Relaxed structures from a DFT study of these cases:
- an O vacancy with added F near the interface of amorphous HfO2 on monolayer MoS2
- an O vacancy near the interface of amorphous HfO2 on monolayer MoS2

They can include metastable forms and reference structures, such as a clean host or a free molecule. Learned potentials proposed many of the starting structures, and made any amorphous part.

A periodic cell (FH8Hf46Mo16O96S32, charge -1), relaxed in r2SCAN+rVV10:
199
Lattice="12.6898 0 0 0 10.9897 0 0 0 19.6023" pbc="T T T"
S 1.395 1.469 1.528
S 4.54 1.476 1.533
S 7.71 1.47 1.494
S 10.919 1.48 1.523
S 6.125 4.21 1.516
S 9.328 4.197 1.509
S 12.507 4.204 1.523
S 10.918 6.94 1.474
S 1.4 6.957 1.523
S 7.713 6.955 1.486
S 2.983 9.723 1.524
S 6.125 9.725 1.531
S 9.327 9.737 1.484
S 12.522 9.716 1.479
S 2.967 4.214 1.563
S 4.531 6.978 1.55
Mo 9.307 0.561 3.048
Mo 9.313 6.048 3.035
Mo 7.727 8.793 3.036
Mo 10.924 8.786 3.012
Mo 12.495 0.538 3.067
Mo 2.965 0.555 3.097
Mo 6.138 0.558 3.081
Mo 1.383 3.292 3.108
Mo 4.56 3.299 3.1
Mo 7.727 3.301 3.055
Mo 10.911 3.308 3.085
Mo 2.973 6.049 3.108
Mo 12.495 6.043 3.068
Mo 6.141 6.05 3.066
Mo 1.393 8.792 3.067
Mo 4.559 8.803 3.096
S 9.332 9.682 4.545
S 1.356 1.446 4.637
S 7.728 1.475 4.622
S 10.882 1.454 4.625
S 6.161 4.226 4.629
S 9.307 4.234 4.615
S 1.38 6.968 4.646
S 7.739 6.973 4.602
S 10.886 6.969 4.582
S 2.964 9.706 4.647
S 6.167 9.709 4.639
S 12.487 9.684 4.599
S 4.559 1.465 4.656
S 2.982 4.213 4.673
S 12.484 4.229 4.65
S 4.577 6.968 4.651
H 8.801 10.072 6.683
H 8.86 3.433 7.082
H 11.182 7.343 7.144
O 2.424 1.883 7.161
O 9.101 10.728 7.316
H 6.324 5.399 7.447
O 12.1 7.433 7.431
O 11.904 10.657 7.431
Hf 10.669 1.178 7.49
O 12.092 2.488 7.537
O 3.618 6.595 7.525
O 1.589 4.626 7.617
O 6.703 6.289 7.558
O 4.355 9.611 7.609
O 5.333 3.845 7.711
O 8.862 2.828 7.841
O 1.885 9.628 7.884
Hf 3.095 0.31 8.147
O 5.128 1.04 8.121
Hf 3.611 4.718 8.188
O 11.021 4.936 8.31
Hf 1.144 2.708 8.436
O 7.441 9.003 8.483
Hf 12.65 9.197 8.481
Hf 0.127 5.72 8.557
Hf 3.291 8.137 8.647
Hf 6.533 2.534 8.656
Hf 5.812 10.207 8.922
O 1.339 7.369 9.048
O 7.357 0.663 9.263
O 10.133 0.87 9.322
Hf 7.168 7.08 9.262
O 9.101 6.435 9.359
O 10.668 8.905 9.421
Hf 8.981 10.086 9.385
O 1.411 0.979 9.457
O 3.039 3.19 9.5
O 7.452 4.352 9.55
Hf 9.577 4.431 9.552
O 5.237 7.98 9.606
O 3.786 10.589 9.939
O 0.668 4.173 10.008
O 3.643 5.565 10.044
O 12.148 6.487 10.38
O 0.626 9.546 10.384
O 5.853 2.52 10.524
O 11.071 3.187 10.598
O 8.434 8.516 10.818
Hf 10.198 7.378 10.906
O 3.059 8.121 10.857
O 6.108 10.244 10.941
O 8.416 2.631 11.065
O 6.545 6.204 11.091
F 11.611 0.163 11.173
Hf 0.95 7.735 11.192
Hf 10.104 1.604 11.262
Hf 2.786 3.994 11.336
O 10.201 5.348 11.348
O 8.757 10.938 11.309
Hf 1.004 0.42 11.377
Hf 4.604 6.769 11.358
Hf 6.917 1.024 11.518
Hf 6.819 4.147 11.542
Hf 12.129 4.674 11.648
Hf 4.163 10.004 11.788
O 1.454 5.556 11.935
O 1.905 2.254 11.976
O 11.656 8.19 12.105
O 4.795 4.411 12.161
O 5.238 8.445 12.53
O 2.258 10.339 12.485
Hf 8.226 9.326 12.729
O 4.869 0.61 12.765
O 8.213 4.68 13.018
O 9.252 7.421 12.976
O 0.043 1.015 13.069
O 6.784 2.525 13.092
O 1.498 7.95 13.072
O 3.698 6.503 13.213
O 9.894 1.706 13.271
O 12.309 3.644 13.379
O 9.983 9.834 13.448
O 7.315 10.976 13.365
O 2.697 4.006 13.621
O 12.197 6.179 13.68
Hf 1.74 6.071 14.015
Hf 11.05 7.957 14.031
Hf 1.267 2.44 14.082
Hf 11.173 0.338 14.196
O 6.014 5.899 14.176
Hf 8.552 3.03 14.271
Hf 4.561 4.447 14.369
Hf 8.055 6.292 14.364
Hf 4.993 7.674 14.39
O 7.162 8.318 14.397
Hf 1.63 9.483 14.422
Hf 5.9 0.909 14.472
O 12.261 9.561 14.601
O 1.901 0.508 14.825
O 3.57 9.078 14.878
O 4.713 2.484 15.087
O 10.001 6.199 15.116
Hf 11.578 4.79 15.196
O 0.931 4.605 15.365
O 1.397 7.541 15.415
O 12.507 1.749 15.496
O 7.515 1.825 15.54
O 10.21 3.262 15.463
O 7.864 4.535 15.5
O 3.444 5.805 15.494
O 5.679 10.332 15.689
O 10.217 0.566 15.879
O 9.883 8.757 15.889
O 2.266 2.612 16.149
O 11.98 6.57 16.432
O 5.268 7.791 16.401
O 7.848 6.93 16.457
O 5.3 4.465 16.586
Hf 7.105 8.906 16.558
O 1.64 9.672 16.703
Hf 1.3 0.732 16.805
Hf 3.907 9.532 16.882
Hf 11.245 2.103 17.11
Hf 4.223 2.489 17.089
Hf 10.15 7.138 17.086
O 11.828 4.104 17.197
O 8.075 10.552 17.165
Hf 1.228 3.997 17.308
Hf 7.197 5.066 17.298
Hf 0.819 7.737 17.264
O 3.356 0.537 17.391
Hf 10.256 10.201 17.41
O 12.072 0.137 17.521
Hf 7.749 1.572 17.506
Hf 3.812 5.994 17.458
O 3.092 7.919 17.834
O 5.808 1.597 17.91
O 1.633 5.94 17.875
O 11.573 8.481 17.949
O 0.56 2.249 18.1
O 7.848 3.458 18.146
O 3.266 4.021 18.078
O 5.681 9.441 18.149
O 9.731 1.28 18.246
O 9.165 5.688 18.223
O 8.905 8.513 18.252
O 5.686 6.093 18.519
H 5.883 10.314 18.519
H 9.552 4.89 18.602
H 5.854 6.953 18.925
H 8.742 8.255 19.165

A periodic cell (FH8Hf46Mo16O96S32, charge -1), relaxed in HSE06+D3(BJ):
199
Lattice="12.6898 0 0 0 10.9897 0 0 0 19.6023" pbc="T T T"
S 7.643 1.354 1.524
S 6.055 4.097 1.536
S 9.258 4.091 1.533
S 12.435 4.091 1.546
S 1.326 6.844 1.544
S 7.647 6.847 1.519
S 10.847 6.835 1.511
S 9.25 9.613 1.535
S 12.445 9.604 1.517
S 1.321 1.35 1.557
S 4.469 1.356 1.556
S 10.847 1.361 1.555
S 2.891 4.093 1.576
S 4.462 6.859 1.568
S 2.909 9.607 1.55
S 6.055 9.604 1.559
Mo 9.243 5.937 3.048
Mo 10.854 8.672 3.037
Mo 2.895 0.438 3.104
Mo 6.066 0.443 3.085
Mo 9.234 0.447 3.062
Mo 12.427 0.425 3.083
Mo 1.312 3.175 3.108
Mo 4.486 3.183 3.096
Mo 7.656 3.189 3.057
Mo 10.84 3.197 3.086
Mo 2.899 5.93 3.101
Mo 6.071 5.934 3.069
Mo 12.425 5.93 3.072
Mo 1.321 8.677 3.074
Mo 4.484 8.684 3.098
Mo 7.651 8.675 3.057
S 9.256 9.569 4.548
S 1.296 1.335 4.633
S 10.812 1.348 4.603
S 4.487 1.354 4.637
S 7.653 1.366 4.605
S 2.908 4.098 4.644
S 6.086 4.108 4.608
S 9.236 4.118 4.599
S 12.416 4.117 4.627
S 1.312 6.849 4.624
S 4.499 6.845 4.626
S 7.664 6.852 4.593
S 10.821 6.85 4.58
S 2.893 9.588 4.633
S 6.084 9.595 4.625
S 12.423 9.573 4.594
H 8.955 10.049 6.648
H 8.835 3.467 7.088
H 11.202 7.494 7.071
O 2.398 1.972 7.233
O 9.084 10.747 7.29
O 11.862 10.674 7.348
O 12.009 2.561 7.353
H 6.278 5.427 7.415
O 12.101 7.558 7.401
Hf 10.652 1.19 7.458
O 6.724 6.283 7.508
O 1.554 4.741 7.602
O 3.595 6.622 7.579
O 5.288 3.882 7.767
O 4.257 9.784 7.801
O 8.815 2.879 7.854
O 1.871 9.76 7.963
O 5.091 1.093 8.253
Hf 3.561 4.74 8.264
O 10.968 5.031 8.257
Hf 3.031 0.491 8.35
Hf 0.992 2.824 8.373
Hf 0.075 5.817 8.534
O 7.529 8.963 8.468
Hf 12.647 9.302 8.49
Hf 3.233 8.197 8.626
Hf 6.527 2.591 8.673
Hf 5.941 10.207 8.785
O 1.303 7.463 9.049
O 7.39 0.684 9.204
Hf 7.174 7.01 9.244
O 10.174 0.856 9.307
O 1.008 1.124 9.383
O 9.117 6.502 9.378
O 10.689 8.937 9.444
Hf 9.025 10.088 9.381
Hf 9.583 4.487 9.534
O 5.279 8.029 9.525
O 2.91 3.267 9.557
O 7.446 4.473 9.561
O 0.479 4.256 9.878
O 3.743 5.57 10.134
O 3.128 0.151 10.347
O 12.158 6.553 10.397
O 0.591 9.615 10.413
O 5.858 2.582 10.524
O 11.004 3.229 10.58
O 5.774 10.456 10.722
O 3.077 8.282 10.76
Hf 10.215 7.409 10.932
O 8.449 8.561 10.857
O 8.375 2.651 10.996
O 6.512 6.249 11.116
Hf 10.075 1.629 11.219
Hf 0.925 7.826 11.202
F 11.614 0.262 11.28
Hf 1.124 0.503 11.313
O 10.223 5.391 11.336
Hf 4.629 6.982 11.3
O 8.705 10.966 11.285
Hf 6.877 1.04 11.482
Hf 2.951 4.027 11.457
Hf 6.847 4.175 11.569
Hf 12.153 4.694 11.616
O 1.488 5.503 11.915
Hf 4.04 10.197 11.856
O 1.97 2.328 12.01
O 11.681 8.226 12.123
O 4.891 4.26 12.297
O 5.195 8.598 12.525
O 2.184 10.31 12.602
O 4.854 0.723 12.807
Hf 8.302 9.345 12.763
O 8.238 4.699 13.028
O 9.301 7.442 12.998
O 0.167 1.044 13.078
O 6.889 2.482 13.076
O 3.769 6.513 13.128
O 1.555 7.929 13.061
O 9.928 1.743 13.231
O 7.221 10.914 13.274
O 12.352 3.682 13.366
O 10.033 9.88 13.448
O 2.751 4.055 13.677
O 12.239 6.214 13.696
Hf 1.78 6.081 13.995
Hf 11.257 0.395 14.134
Hf 1.313 2.459 14.088
Hf 11.092 7.98 14.052
O 6.053 5.945 14.2
Hf 8.608 3.052 14.27
Hf 4.623 4.479 14.417
Hf 8.089 6.314 14.383
Hf 5.016 7.714 14.358
O 7.196 8.334 14.388
Hf 5.955 0.945 14.481
Hf 1.642 9.488 14.451
O 12.288 9.595 14.592
O 1.948 0.512 14.878
O 3.591 9.086 14.896
O 4.779 2.509 15.124
O 10.04 6.21 15.127
Hf 11.629 4.81 15.189
O 10.257 3.281 15.444
O 0.974 4.628 15.372
O 1.396 7.551 15.411
O 7.58 1.827 15.525
O 12.557 1.781 15.49
O 7.888 4.553 15.503
O 3.501 5.898 15.466
O 5.712 10.364 15.685
O 10.299 0.576 15.832
O 9.953 8.749 15.865
O 2.312 2.626 16.165
O 5.3 7.836 16.379
O 12.01 6.56 16.466
O 7.882 6.957 16.462
O 5.324 4.511 16.59
Hf 7.117 8.932 16.55
O 1.675 9.677 16.734
Hf 1.346 0.745 16.822
Hf 3.936 9.54 16.885
Hf 11.294 2.111 17.09
Hf 4.252 2.489 17.11
Hf 10.19 7.151 17.095
O 8.122 10.568 17.116
O 11.868 4.102 17.186
Hf 1.263 4.009 17.308
Hf 7.233 5.09 17.303
Hf 0.854 7.741 17.265
O 3.39 0.552 17.422
Hf 3.845 6.014 17.448
Hf 10.309 10.219 17.352
O 12.111 0.161 17.522
Hf 7.792 1.583 17.499
O 3.136 7.929 17.842
O 5.854 1.605 17.91
O 1.681 5.95 17.873
O 11.617 8.495 17.937
O 0.6 2.266 18.102
O 7.872 3.471 18.131
O 3.305 4.042 18.073
O 5.718 9.483 18.145
O 9.764 1.289 18.209
O 9.191 5.703 18.234
O 8.968 8.553 18.235
O 5.715 6.112 18.52
H 5.901 10.369 18.48
H 9.57 4.904 18.606
H 5.887 6.945 18.963
H 8.839 8.399 19.171

A periodic cell (FH8Hf46Mo16O96S32, charge -1), relaxed in HSE06+D3(BJ):
199
Lattice="12.6898 0 0 0 10.9897 0 0 0 19.6023" pbc="T T T"
S 1.329 1.454 1.548
S 4.482 1.459 1.547
S 7.656 1.456 1.524
S 6.069 4.195 1.536
S 9.269 4.189 1.538
S 12.441 4.192 1.547
S 1.334 6.944 1.54
S 7.658 6.945 1.514
S 10.856 6.932 1.51
S 2.917 9.708 1.539
S 6.066 9.71 1.548
S 9.262 9.722 1.524
S 12.453 9.705 1.51
S 10.855 1.467 1.557
S 2.904 4.197 1.572
S 4.475 6.962 1.56
Mo 9.252 6.038 3.048
Mo 7.661 8.778 3.045
Mo 10.862 8.774 3.03
Mo 2.904 0.542 3.091
Mo 6.077 0.543 3.079
Mo 9.246 0.548 3.064
Mo 12.435 0.526 3.076
Mo 1.322 3.278 3.102
Mo 4.498 3.285 3.09
Mo 7.666 3.288 3.061
Mo 10.85 3.297 3.093
Mo 2.911 6.034 3.095
Mo 6.08 6.036 3.065
Mo 12.435 6.031 3.072
Mo 1.331 8.78 3.067
Mo 4.496 8.789 3.088
S 9.263 9.668 4.54
S 1.304 1.436 4.618
S 10.827 1.445 4.613
S 4.497 1.453 4.627
S 7.66 1.462 4.607
S 2.921 4.2 4.638
S 6.093 4.212 4.606
S 9.244 4.221 4.602
S 12.431 4.216 4.63
S 1.325 6.954 4.619
S 4.51 6.953 4.621
S 7.67 6.958 4.589
S 10.83 6.955 4.577
S 2.904 9.693 4.62
S 6.096 9.695 4.616
S 12.432 9.673 4.588
H 8.896 10.077 6.66
H 8.932 3.44 7.019
H 11.235 7.372 7.099
O 2.424 1.888 7.153
O 9.119 10.742 7.31
O 12.136 7.475 7.413
O 11.906 10.681 7.446
Hf 10.67 1.209 7.501
O 12.103 2.499 7.543
H 6.334 5.402 7.49
O 1.612 4.642 7.618
O 6.74 6.278 7.592
O 3.629 6.613 7.558
O 4.36 9.633 7.607
O 5.341 3.875 7.745
O 8.941 2.856 7.788
O 1.89 9.645 7.886
Hf 3.094 0.327 8.142
O 5.121 1.06 8.129
Hf 3.619 4.742 8.218
O 11.035 5.009 8.24
Hf 1.157 2.728 8.432
Hf 0.147 5.746 8.544
O 7.441 9.039 8.482
Hf 12.655 9.227 8.485
Hf 6.524 2.543 8.676
Hf 3.297 8.17 8.652
Hf 5.808 10.236 8.92
O 1.352 7.391 9.053
O 7.353 0.683 9.264
O 10.097 0.897 9.32
O 9.102 6.466 9.349
Hf 7.182 7.134 9.263
O 10.672 8.927 9.423
Hf 8.983 10.106 9.38
O 1.45 0.998 9.452
O 3.02 3.224 9.519
Hf 9.62 4.484 9.489
O 7.525 4.265 9.57
O 5.248 7.997 9.609
O 3.797 10.584 9.934
O 0.596 4.18 9.961
O 3.662 5.56 10.081
O 12.169 6.504 10.372
O 0.642 9.559 10.395
O 5.851 2.526 10.541
O 11 3.22 10.582
O 8.445 8.523 10.821
Hf 10.215 7.398 10.897
O 3.08 8.125 10.852
O 6.119 10.245 10.933
O 6.552 6.178 11.045
F 11.686 0.292 11.082
O 8.372 2.579 11.186
Hf 0.965 7.747 11.187
Hf 10.085 1.614 11.267
O 10.217 5.382 11.316
O 8.764 10.934 11.311
Hf 1.057 0.436 11.373
Hf 2.852 3.999 11.381
Hf 4.63 6.785 11.352
Hf 6.905 1.024 11.547
Hf 6.851 4.135 11.556
Hf 12.133 4.68 11.627
Hf 4.191 10.002 11.783
O 1.469 5.525 11.928
O 1.936 2.26 11.985
O 11.674 8.189 12.1
O 4.828 4.394 12.184
O 5.249 8.441 12.536
O 2.296 10.335 12.487
Hf 8.26 9.337 12.736
O 4.91 0.604 12.762
O 8.236 4.681 13.03
O 9.27 7.436 12.981
O 0.082 0.987 13.068
O 6.762 2.539 13.141
O 1.523 7.939 13.064
O 3.72 6.49 13.199
O 9.938 1.703 13.281
O 12.333 3.642 13.353
O 10.018 9.839 13.442
O 7.339 10.98 13.374
O 2.73 3.999 13.632
O 12.217 6.177 13.679
Hf 1.759 6.064 14.005
Hf 11.073 7.961 14.024
Hf 1.281 2.435 14.076
Hf 11.21 0.339 14.2
O 6.039 5.899 14.176
Hf 8.574 3.026 14.27
Hf 4.595 4.44 14.38
Hf 8.079 6.296 14.374
Hf 5.003 7.66 14.39
O 7.179 8.317 14.399
Hf 1.655 9.476 14.415
Hf 5.923 0.918 14.482
O 12.29 9.555 14.587
O 1.918 0.498 14.83
O 3.592 9.071 14.878
O 4.726 2.475 15.109
O 10.029 6.209 15.115
Hf 11.601 4.79 15.188
O 0.95 4.59 15.351
O 1.408 7.535 15.403
O 12.526 1.745 15.487
O 7.543 1.82 15.547
O 10.231 3.269 15.451
O 7.887 4.539 15.502
O 3.476 5.813 15.483
O 5.697 10.333 15.694
O 10.245 0.561 15.878
O 9.941 8.751 15.887
O 2.281 2.598 16.15
O 12.006 6.541 16.45
O 5.28 7.796 16.398
O 7.866 6.94 16.464
O 5.317 4.47 16.584
Hf 7.103 8.914 16.552
O 1.667 9.662 16.697
Hf 1.324 0.724 16.801
Hf 3.919 9.518 16.881
Hf 11.27 2.091 17.102
Hf 4.237 2.471 17.101
Hf 10.187 7.137 17.09
O 11.853 4.083 17.182
O 8.099 10.537 17.167
Hf 1.244 3.984 17.297
Hf 7.221 5.065 17.299
Hf 0.848 7.722 17.256
O 3.369 0.529 17.399
Hf 10.287 10.194 17.4
O 12.096 0.134 17.517
Hf 7.772 1.563 17.511
Hf 3.829 5.979 17.454
O 3.106 7.904 17.829
O 5.83 1.591 17.912
O 1.663 5.923 17.866
O 11.622 8.468 17.942
O 0.581 2.24 18.09
O 7.86 3.452 18.138
O 3.282 4.01 18.069
O 5.692 9.446 18.148
O 9.753 1.274 18.238
O 9.187 5.682 18.219
O 8.981 8.518 18.268
O 5.696 6.073 18.524
H 5.883 10.323 18.501
H 9.566 4.887 18.597
H 5.866 6.909 18.964
H 8.843 8.302 19.19
